Relaxed surfaces of PrSiOs (P4/nmm)

Miller indices refer to the conventional cell with roughly a = 4.2 Å, c = 7.2 Å. A slab's termination, or an adsorbate's site, needn't be the most stable one. Unless it was free, the lattice is the bulk crystal's, which may come from another functional.

A (001) slab (4 Os, 4 Pr and 4 Si atoms), relaxed in r2SCAN:
12
Lattice="4.2204 0 0 0 4.2204 0 0 0 27.2593" pbc="T T F"
Pr 3.165 3.165 7.855
Si 1.055 1.055 8.887
Os 3.165 1.055 10.079
Os 1.055 3.165 10.079
Si 3.165 3.165 11.284
Pr 1.055 1.055 12.384
Pr 3.165 3.165 14.876
Si 1.055 1.055 15.975
Os 3.165 1.055 17.181
Os 1.055 3.165 17.181
Si 3.165 3.165 18.372
Pr 1.055 1.055 19.404

A (212) slab (14 Os, 14 Pr and 14 Si atoms), relaxed in r2SCAN:
42
Lattice="8.2931 0 0 -2.1478 9.1894 0 0 0 26.4053" pbc="T T F"
Os 6.67 0.28 8.018
Pr 0.235 2.472 8.068
Si 3.818 7.177 8.126
Pr 3.911 0.464 8.348
Si 6.822 4.961 8.557
Os 5.788 2.856 8.891
Os 4.672 5.417 9.437
Pr -1.804 7.897 9.425
Si 3.547 3.271 9.744
Pr 1.555 5.719 9.985
Si 6.764 1.098 10.256
Os 3.53 8.093 10.335
Os 4.575 1.57 11.172
Si 1.4 8.586 11.39
Pr 6.564 3.963 11.5
Pr 1.514 1.779 11.682
Si 4.527 6.367 11.7
Os 3.474 4.197 11.969
Os 2.379 6.846 12.765
Si 1.333 4.673 12.998
Pr 6.51 0.02 13.128
Pr -0.662 7.161 13.278
Si 4.514 2.509 13.408
Os 3.469 0.335 13.641
Os 2.373 2.984 14.436
Si 1.32 0.815 14.705
Pr 4.333 5.402 14.723
Pr -0.716 3.219 14.905
Si 2.299 7.785 15.016
Os 1.272 5.611 15.233
Si -0.917 6.083 16.15
Os 0.17 8.278 16.07
Pr 4.293 1.462 16.42
Si 2.301 3.91 16.662
Os 1.175 1.765 16.968
Pr 5.504 8.474 16.981
Os 0.06 4.325 17.514
Si 7.319 2.22 17.848
Pr 1.936 6.717 18.057
Si 2.029 0.005 18.279
Pr 5.612 4.709 18.337
Os -0.823 6.902 18.387

A (313) slab (18 Os, 18 Pr and 18 Si atoms), relaxed in r2SCAN:
54
Lattice="8.2931 0 0 -2.1478 13.172 0 0 0 25.939" pbc="T T F"
Pr 4.596 0.126 7.84
Si 3.921 6.812 8.394
Si 6.953 4.594 8.63
Os 4.449 9.198 8.57
Os 6.086 2.418 8.833
Pr 1.623 8.984 8.926
Pr 6.474 11.146 8.896
Os 4.771 4.914 9.522
Si 3.846 2.668 9.569
Os 3.564 11.316 9.577
Si 6.827 0.338 9.764
Pr 6.552 7.3 9.891
Pr 1.638 4.97 9.967
Si 1.393 11.731 10.649
Os 3.558 7.375 10.69
Os 4.624 0.72 10.771
Si 4.623 9.538 10.929
Pr 1.542 0.932 11.136
Pr 6.591 3.097 11.421
Si 1.388 7.67 11.751
Os 2.42 9.881 11.837
Os 3.533 3.278 11.867
Si 4.53 5.494 11.885
Pr -0.641 10.07 12.31
Pr 4.405 12.176 12.521
Si 1.347 3.607 12.832
Os 2.367 5.795 12.929
Os 1.332 12.387 13.01
Si 4.5 1.404 13.107
Pr -0.705 6.006 13.418
Pr 4.34 8.112 13.629
Os 2.315 1.732 14.072
Os 1.28 8.301 14.102
Si -0.83 12.688 14.054
Si 2.311 10.512 14.188
Pr 7.55 1.913 14.518
Pr 4.306 4.078 14.803
Si -0.924 8.644 15.01
Os 1.224 4.29 15.168
Os 0.142 10.807 15.249
Si 2.307 6.451 15.29
Pr 4.21 0.04 15.972
Pr 5.44 10.882 16.048
Si 7.313 4.672 16.174
Os 1.077 0.096 16.417
Si 2.001 2.342 16.37
Os 0.136 6.866 16.362
Pr 5.519 7.036 17.043
Pr 2.077 9.198 17.013
Os -0.238 2.592 17.106
Si 7.188 0.416 17.309
Os -0.749 8.984 17.369
Si -0.221 11.37 17.545
Pr 1.252 4.884 18.099

A (312) slab (18 Os, 18 Pr and 18 Si atoms), relaxed in r2SCAN:
54
Lattice="9.3052 0 0 1.6486 10.9312 0 0 0 26.8107" pbc="T T F"
Si 0.584 2.857 7.974
Os 0.823 0.493 8.062
Pr 1.847 8.633 8.061
Pr 3.362 1.499 8.771
Pr 7.611 1.222 8.987
Si 4.366 7.191 8.981
Os 8.367 4.148 9.202
Si 8.171 6.55 9.312
Os 4.339 9.529 9.286
Pr 1.692 5.234 10.004
Pr 5.728 4.765 10.176
Os 6.315 7.743 10.232
Si 2.485 10.705 10.337
Os 0.878 2.217 10.365
Si 6.363 10.154 10.483
Pr 9.105 8.806 11.349
Si 8.315 3.345 11.46
Os 2.85 0.349 11.583
Os 8.274 5.782 11.597
Si 2.803 2.759 11.724
Pr 3.657 8.273 11.838
Pr 5.595 1.476 12.503
Si 6.42 6.981 12.572
Os 0.95 3.922 12.77
Os 6.444 9.407 12.787
Si 10.214 6.337 12.935
Pr 9.42 0.916 13.101
Pr 3.714 5.025 13.71
Si 4.568 10.535 13.875
Os 2.878 2.018 14.04
Os 8.338 7.464 14.024
Si 8.362 9.891 14.239
Pr 7.539 4.464 14.307
Pr 1.819 8.598 14.973
Si 1.025 3.182 15.087
Os 4.859 0.158 15.214
Os 0.979 5.591 15.228
Si 4.819 2.595 15.35
Pr 5.677 8.066 15.461
Si 8.419 6.717 16.327
Os 2.95 3.723 16.446
Si 2.992 6.167 16.473
Pr 7.405 1.175 16.635
Os 8.467 9.128 16.579
Pr 2.136 0.706 16.807
Os 1.138 7.343 17.524
Si 6.611 10.321 17.498
Os 4.766 1.792 17.609
Pr 5.523 4.718 17.824
Si 10.416 9.68 17.83
Pr 9.772 4.442 18.04
Os 3.005 5.447 18.749
Pr 3.63 8.239 18.749
Si 3.244 3.084 18.837

A (312) slab (18 Os, 18 Pr and 18 Si atoms), relaxed in r2SCAN:
54
Lattice="9.3052 0 0 1.6486 10.9312 0 0 0 25.9701" pbc="T T F"
Pr 8.481 5.145 7.741
Si 9.816 10.899 8.039
Pr 3.675 5.111 8.246
Si 4.22 10.165 8.244
Os 4.688 7.741 8.282
Os 8.037 2.288 8.391
Pr 7.187 9.184 8.979
Os 0.843 0.522 9.224
Si 6.285 3.711 9.163
Pr 1.834 8.477 9.249
Os 6.306 6.169 9.313
Si 0.761 2.969 9.442
Pr 3.585 1.677 10.204
Os 4.425 9.569 10.538
Os 8.253 4.198 10.574
Si 4.39 7.161 10.57
Si 8.293 6.624 10.684
Pr 7.452 1.187 10.863
Pr 1.706 5.279 11.514
Si 2.6 10.776 11.563
Os 0.917 2.281 11.755
Os 6.415 7.724 11.762
Si 6.37 10.151 11.886
Pr 5.598 4.713 12.014
Pr 9.193 8.815 12.668
Si 8.363 3.429 12.873
Os 2.88 0.382 12.958
Os 8.339 5.847 13.012
Si 2.856 2.8 13.097
Pr 3.675 8.345 13.302
Pr 5.621 1.516 13.956
Si 6.498 7.009 14.084
Os 0.997 3.948 14.215
Os 6.453 9.436 14.208
Si 0.963 6.384 14.407
Pr 0.208 0.95 14.456
Pr 3.767 5.042 15.107
Si 4.575 10.536 15.286
Os 2.967 2.031 15.397
Os 8.443 7.591 15.433
Si 8.478 9.999 15.4
Pr 7.634 4.552 15.766
Si 1.154 3.26 16.529
Os 4.913 0.06 16.657
Os 1.071 5.707 16.746
Pr 1.728 8.683 16.721
Si 4.934 2.518 16.807
Pr 5.681 7.976 16.991
Os 3.182 3.941 17.579
Pr 7.544 1.118 17.724
Si 8.648 6.995 17.726
Os 8.18 9.419 17.688
Si 3.052 6.261 17.931
Pr 2.738 1.084 18.229
